Relaxed structures from a DFT study of Al on Si's site in a stack of amorphous SiO2 between W(110) electrodes with 1.8 more O per nm²

They can include metastable forms and reference structures, such as a clean host or a free molecule. Learned potentials proposed many of the starting structures, and made any amorphous part.

A periodic cell (O88Si42W80), relaxed in HSE06:
210
Lattice="10.3903 0 0 -0.9665 10.9352 0 -0.2517 0.1854 28.5245" pbc="T T T"
W 7.151 3.404 0.025
W 4.345 6.804 0.014
W 1.369 10.178 0.016
W 4.74 1.217 0.062
W 9.82 2.629 0.067
W 1.888 4.673 0.087
W 7.005 6.11 0.097
W 1.542 7.496 0.079
W 9.428 8.014 0.103
W 4.072 9.532 0.083
W 9.166 10.762 0.051
W 3.526 0.306 2.208
W 0.898 0.94 2.221
W 8.625 1.649 2.177
W 5.971 2.36 2.225
W 3.328 3.019 2.225
W 0.651 3.669 2.209
W 8.401 4.364 2.217
W 5.718 5.069 2.213
W 3.083 5.763 2.218
W 0.429 6.401 2.24
W 8.161 7.08 2.197
W 5.485 7.811 2.224
W 2.836 8.508 2.226
W 0.183 9.152 2.244
W 7.896 9.832 2.191
W 5.247 10.557 2.252
W 2.113 1.988 4.445
W 7.179 3.355 4.441
W 9.6 5.411 4.424
W 4.271 6.787 4.437
W 6.705 8.823 4.435
W 9.116 10.88 4.446
W 7.413 0.632 4.461
W 4.762 1.311 4.467
W 9.836 2.664 4.471
W 4.506 4.049 4.464
W 1.865 4.718 4.453
W 6.936 6.083 4.456
W 1.633 7.453 4.457
W 9.362 8.151 4.452
W 4.024 9.531 4.466
W 1.38 10.198 4.461
W 0.652 3.697 6.648
W 8.151 7.134 6.648
W 3.567 0.272 6.718
W 0.896 0.957 6.712
W 8.634 1.662 6.705
W 5.968 2.339 6.746
W 3.318 3.015 6.699
W 8.378 4.377 6.69
W 5.724 5.07 6.667
W 3.042 5.756 6.724
W 0.409 6.413 6.681
W 5.465 7.807 6.651
W 2.826 8.483 6.675
W 0.203 9.127 6.694
W 7.932 9.891 6.666
W 5.25 10.551 6.72
W 4.238 6.866 8.726
W 2.009 1.985 8.809
W 7.183 3.396 8.821
W 9.633 5.38 8.77
W 6.957 6.147 8.831
W 6.711 8.808 8.781
W 1.462 10.116 8.847
W 9.79 2.693 8.903
W 1.853 4.731 8.861
W 9.364 8.145 8.857
W 4.103 9.484 8.929
W 9.135 10.784 8.863
W 4.737 1.326 9.018
W 4.461 4.005 9.013
W 7.406 0.622 9.051
W 1.615 7.474 9.208
O 3.003 0.69 10.018
O 0.436 1.483 10.318
O 6.199 4.615 10.258
O 8.226 2.457 10.434
O 3.177 4.765 10.585
O 4.525 2.668 10.694
Si 7.578 7.817 10.907
Si 6.048 9.9 10.91
O 1.402 7.39 11.121
O 9.204 7.567 11.288
O 4.41 9.676 11.381
Si 6.921 5.551 11.459
Si 3.452 3.508 11.603
Si 0.76 1.899 11.892
O 2.107 2.74 11.984
Si 8.399 3.014 11.987
O 6.914 8.908 11.985
O 8.077 4.591 12.072
Si 0.187 7.585 12.169
O 9.928 2.796 12.414
O 5.804 5.885 12.571
O 0.881 0.628 12.837
O 0.174 9.032 12.842
Si 3.865 10.076 12.867
O 2.32 10.484 12.883
O 7.43 2.258 12.998
O 4.046 4.007 13.01
O 5.647 0.447 13.286
O 0.264 6.541 13.437
Si 0.813 10.368 13.417
Si 4.878 5.203 13.694
O 4.184 8.892 13.902
Si 6.794 1.231 14.054
O 3.938 6.311 14.351
O 7.911 0.201 14.607
O 5.777 4.612 14.863
Si 3.617 7.779 14.903
O 2.017 7.857 14.915
Si 0.669 6.968 14.965
O 0.721 10.371 15.028
O 6.123 2.026 15.288
O -0.42 7.979 15.582
Si 6.098 3.498 15.952
O 0.883 5.774 16.015
Si 8.506 0.105 16.105
Si -0.126 9.487 16.093
O 8.812 10.111 16.236
O 7.605 3.87 16.41
O 4.196 8.068 16.376
O 8.915 1.574 16.556
O -0.138 3.643 16.935
Si 8.785 3.043 17.135
O 4.994 3.503 17.129
O 6.436 10.435 17.087
Si 0.931 4.784 17.284
O 2.449 4.248 17.395
O 0.657 9.479 17.495
O 5.133 0.365 18.028
Si 4.173 7.903 17.981
Si 3.71 3.554 18.121
O 4.843 6.471 18.288
Si 5.526 10.493 18.382
O 2.65 8.085 18.531
O 3.253 2.075 18.575
O 8.327 2.982 18.666
O 0.471 5.395 18.721
O 5.114 8.977 18.738
Si 1.463 9.161 18.847
Si 4.056 0.812 19.158
O 2.08 10.532 19.44
O 4.176 4.325 19.472
O 7.203 0.287 19.646
O 6.727 4.999 19.555
Si 5.209 5.567 19.578
Si 7.781 3.818 19.922
O 0.435 8.61 19.961
Si 0.202 5.02 20.283
O 4.915 1.189 20.484
O 9.097 4.474 20.573
Si 6.502 1.198 20.807
O 1.327 3.945 20.761
O 7.05 2.722 20.853
O 4.946 6.465 20.88
O 0.332 6.323 21.196
Si 0.251 7.907 21.406
O 4.082 8.735 22.027
Si 5.079 7.45 22.146
O 9.224 8.31 22.073
O 6.821 0.544 22.244
Si 1.935 3.622 22.228
O 2.844 2.286 22.317
O 6.636 7.83 22.312
O 1.474 8.274 22.38
O 2.37 10.693 22.597
O 2.851 4.848 22.714
O 9.249 1.448 22.84
Si 2.737 9.151 22.847
Si 7.949 8.404 23.057
O 0.663 3.4 23.216
Si 8.03 0.475 23.303
Si 2.809 1.058 23.384
O 7.637 9.926 23.449
O 4.575 6.671 23.452
O 1.239 0.92 23.83
Si 0.052 2.022 23.79
Si 3.762 5.375 23.924
O 4.876 4.3 24.386
O 8.269 7.626 24.444
O 2.962 8.89 24.422
O 3.729 1.247 24.704
O 7.521 0.985 24.765
O 7.35 3.59 24.948
O 9.712 2.346 25.207
O 2.814 5.746 25.156
Si 6.076 4.447 25.448
Si 8.123 2.293 25.499
O 6.557 5.994 25.564
Si 7.904 6.861 25.807
Si 2.551 8.854 25.966
Si 3.386 1.019 26.311
O 1.554 7.599 26.332
O 1.813 10.287 26.322
O 1.928 1.843 26.445
O 9.118 5.944 26.36
Si 2.15 5.979 26.614
O 5.577 3.903 26.883
O 3.892 8.555 26.863
O 7.941 2.306 27.143
O 7.551 7.863 27.095
O 7.298 10.579 27.382
W 9.409 5.521 28.231
W 1.802 2.167 28.292
W 7.096 0.818 28.516
W 4.281 4.337 28.515
W 6.469 9.082 28.51
